Relaxed structures: Pm-3m BaMoO3(100) on C2/m Ni3Sn4(001)

3 cells of BaMoO3(100) on 2 of Ni3Sn4(001), with [010] along [010]; the film is strained by +0.4% and +0.3% in the plane and +0.0% along its normal. The learned potential PET-MAD placed the film on the substrate, for up to three pairs of terminations. DFT then relaxed up to 6 Å on each side of the interface, with the rest of the substrate held and the rest of the film rigid, and the same atoms of each slab alone.

The interface (9 Ba, 9 Mo, 18 Ni, 27 O and 24 Sn atoms), relaxed in r2SCAN+rVV10:
87
Lattice="4.0406 0 0 0 12.1352 0 0 0 38.4" pbc="T T F"
Sn 2.02 2.15 6.613
Sn 4.04 8.218 6.613
Ni 0 0.564 6.701
Ni 2.02 6.631 6.701
Sn 4.039 5.04 7.073
Sn 2.019 11.107 7.073
Ni 4.039 2.737 8.122
Ni 2.019 8.804 8.122
Sn 0 0.365 9.148
Sn 2.021 6.432 9.148
Sn 2.019 3.193 9.671
Sn 4.04 9.261 9.671
Ni 0 4.867 9.838
Ni 2.02 10.935 9.838
Ni 2.02 5.277 11.471
Ni 0 11.344 11.471
Sn 2.02 0.915 11.586
Sn 0 6.983 11.586
Sn 0 3.708 12.218
Sn 2.02 9.775 12.218
Ni 0 1.363 13.159
Ni 2.02 7.43 13.159
Sn 2.02 5.085 14.101
Sn 0 11.153 14.101
Sn 2.02 1.81 14.732
Sn 0 7.878 14.732
Ni 0 3.517 14.848
Ni 2.02 9.584 14.848
Ni 2.021 3.923 16.505
Ni 0 9.992 16.519
Sn 0 5.611 16.582
Sn 2.021 11.682 16.564
Sn 0 2.367 17.244
Sn 2.021 8.452 17.23
Ni 0 0.013 18.134
Ni 2.021 6.091 18.262
Sn 2.021 3.73 19.106
Sn 0 9.897 19.218
Sn 0 6.721 19.538
Sn 2.021 0.333 19.664
Ni 0.001 2.152 19.879
Ni 2.021 8.332 19.877
Mo 2.021 2.437 21.712
Mo 2.021 10.38 21.7
O 0.001 2.392 21.77
O 0 6.349 21.849
Mo 2.021 6.338 21.818
O 2.021 8.376 21.798
O 0.001 10.406 21.81
O 2.021 0.351 21.926
O 2.021 4.407 21.87
Ba 0.001 0.325 23.678
Ba 0.001 8.447 23.733
O 2.021 2.372 23.784
Ba 0 4.355 23.769
O 2.021 6.406 23.802
O 2.021 10.446 23.789
O 2.021 0.337 25.796
O 0.001 2.353 25.798
Mo 2.021 2.351 25.797
O 2.021 4.38 25.8
O 0.001 6.409 25.803
Mo 2.021 6.411 25.812
O 2.021 8.435 25.792
O 0.001 10.453 25.796
Mo 2.021 10.458 25.791
Ba 4.038 0.335 27.774
O 2.023 2.363 27.78
Ba 4.038 4.38 27.774
O 2.023 6.408 27.78
Ba 4.038 8.425 27.774
O 2.023 10.453 27.78
O 2.024 0.336 29.828
O 0.002 2.359 29.826
Mo 2.02 2.359 29.811
O 2.024 4.381 29.828
O 0.002 6.404 29.826
Mo 2.02 6.404 29.811
O 2.024 8.426 29.828
O 0.002 10.449 29.826
Mo 2.02 10.449 29.811
Ba 0.003 0.336 31.727
Ba 0.003 4.381 31.727
Ba 0.003 8.426 31.727
O 2.021 2.357 31.814
O 2.021 6.403 31.814
O 2.021 10.448 31.814

The strained slab of Pm-3m BaMoO3(100) alone (9 Ba, 9 Mo and 27 O atoms), relaxed in r2SCAN+rVV10:
45
Lattice="4.0406 0 0 0 12.1352 0 0 0 24" pbc="T T F"
O 2.022 0.333 6.991
O 0.001 2.354 7.006
O 2.022 4.378 6.991
O 0.001 6.399 7.006
O 2.022 8.423 6.991
O 0.001 10.444 7.006
Mo 2.022 2.352 7.07
Mo 2.022 6.397 7.07
Mo 2.022 10.442 7.07
Ba 0.001 0.331 8.91
Ba 0.001 4.376 8.91
Ba 0.001 8.421 8.91
O 2.022 2.355 9.019
O 2.022 6.4 9.019
O 2.022 10.445 9.019
O 2.022 0.332 11.01
O 0.002 2.354 11.01
Mo 2.022 2.354 11.02
O 2.022 4.377 11.01
O 0.002 6.399 11.01
Mo 2.022 6.399 11.02
O 2.022 8.422 11.01
O 0.002 10.444 11.01
Mo 2.022 10.444 11.02
Ba 4.039 0.329 12.988
O 2.023 2.356 12.994
Ba 4.039 4.374 12.988
O 2.023 6.401 12.994
Ba 4.039 8.419 12.988
O 2.023 10.446 12.994
O 2.024 0.33 15.041
O 0.003 2.353 15.04
Mo 2.021 2.353 15.024
O 2.024 4.375 15.041
O 0.003 6.398 15.04
Mo 2.021 6.398 15.024
O 2.024 8.42 15.041
O 0.003 10.443 15.04
Mo 2.021 10.443 15.024
Ba 0.003 0.33 16.94
Ba 0.003 4.375 16.94
Ba 0.003 8.42 16.94
O 2.022 2.351 17.028
O 2.022 6.396 17.028
O 2.022 10.441 17.028

The interface (9 Ba, 9 Mo, 18 Ni, 27 O and 24 Sn atoms), relaxed in r2SCAN+rVV10:
87
Lattice="4.0406 0 0 0 12.1352 0 0 0 40.32" pbc="T T F"
Sn 2.02 2.15 7
Sn 4.04 8.218 7
Ni 0 0.564 7.087
Ni 2.02 6.631 7.087
Sn 4.039 5.04 7.459
Sn 2.019 11.107 7.459
Ni 4.039 2.737 8.508
Ni 2.019 8.804 8.508
Sn 0 0.365 9.534
Sn 2.021 6.432 9.534
Sn 2.019 3.193 10.057
Sn 4.04 9.261 10.057
Ni 0 4.867 10.224
Ni 2.02 10.935 10.224
Ni 2.02 5.277 11.857
Ni 0 11.344 11.857
Sn 2.02 0.915 11.973
Sn 0 6.983 11.973
Sn 0 3.708 12.605
Sn 2.02 9.775 12.605
Ni 0 1.363 13.546
Ni 2.02 7.43 13.546
Sn 2.02 5.085 14.487
Sn 0 11.153 14.487
Sn 2.02 1.81 15.119
Sn 0 7.878 15.119
Ni 0 3.517 15.234
Ni 2.02 9.584 15.234
Ni 2.02 3.924 16.901
Ni 0 9.984 16.895
Sn 2.02 11.655 17.03
Sn 0 5.593 17.071
Sn 0 2.342 17.542
Sn 2.02 8.401 17.537
Ni 0 12.113 18.532
Ni 2.02 6.057 18.587
Sn 2.02 3.713 19.615
Sn 0 9.793 19.611
Ni 0 2.088 19.968
Ni 2.02 8.208 19.972
Sn 2.02 0.435 20.076
Sn 4.04 6.589 20.131
Ba 2.018 10.24 23.103
Ba 2.017 2.187 23.194
Ba 2.018 6.197 23.156
O 4.038 0.114 23.365
O 4.037 4.186 23.367
O 4.037 8.268 23.368
O 2.017 0.137 25.29
Mo 4.038 0.133 25.26
O 4.038 2.161 25.281
O 2.017 4.193 25.297
Mo 4.038 4.194 25.273
O 4.038 6.216 25.284
O 2.017 8.232 25.287
Mo 4.038 8.235 25.264
O 4.038 10.253 25.296
O 4.037 0.143 27.308
Ba 2.017 2.161 27.284
O 4.038 4.188 27.313
Ba 2.017 6.213 27.286
O 4.038 8.23 27.312
Ba 2.017 10.255 27.281
O 2.018 0.142 29.292
Mo 4.037 0.142 29.282
O 4.04 2.164 29.293
O 2.018 4.187 29.292
Mo 4.037 4.187 29.282
O 4.04 6.209 29.293
O 2.018 8.232 29.292
Mo 4.037 8.232 29.282
O 4.04 10.255 29.293
O 4.039 0.14 31.304
O 4.039 4.185 31.304
O 4.039 8.23 31.304
Ba 2.015 2.164 31.373
Ba 2.015 6.209 31.373
Ba 2.015 10.254 31.373
Mo 4.038 0.145 33.233
Mo 4.038 4.19 33.233
Mo 4.038 8.235 33.233
O 2.017 0.141 33.319
O 4.039 2.162 33.32
O 2.017 4.186 33.319
O 4.039 6.207 33.32
O 2.017 8.232 33.319
O 4.039 10.252 33.32

The strained slab of Pm-3m BaMoO3(100) alone (9 Ba, 9 Mo and 27 O atoms), relaxed in r2SCAN+rVV10:
45
Lattice="4.0406 0 0 0 12.1352 0 0 0 24" pbc="T T F"
O 4.036 0.138 6.969
Ba 2.017 2.16 7.042
O 4.036 4.184 6.969
Ba 2.016 6.205 7.042
O 4.036 8.229 6.969
Ba 2.016 10.25 7.042
O 2.016 0.138 8.974
Mo 4.037 0.138 8.971
O 4.037 2.161 8.966
O 2.016 4.183 8.974
Mo 4.037 4.183 8.971
O 4.037 6.206 8.966
O 2.016 8.228 8.974
Mo 4.037 8.229 8.971
O 4.037 10.251 8.966
O 4.037 0.139 11.018
Ba 2.016 2.161 11.014
O 4.037 4.184 11.018
Ba 2.016 6.206 11.014
O 4.037 8.229 11.018
Ba 2.016 10.251 11.014
O 2.017 0.138 13
Mo 4.036 0.139 12.989
O 4.039 2.161 13
O 2.017 4.183 13
Mo 4.036 4.184 12.989
O 4.039 6.206 13
O 2.017 8.228 13
Mo 4.036 8.229 12.989
O 4.039 10.251 13
O 4.038 0.136 15.012
O 4.038 4.181 15.012
O 4.038 8.226 15.012
Ba 2.013 2.16 15.08
Ba 2.013 6.205 15.08
Ba 2.013 10.25 15.08
Mo 4.037 0.141 16.941
Mo 4.037 4.186 16.941
Mo 4.037 8.231 16.941
O 2.016 0.138 17.026
O 4.038 2.158 17.027
O 2.016 4.183 17.026
O 4.038 6.203 17.027
O 2.016 8.228 17.026
O 4.038 10.248 17.027
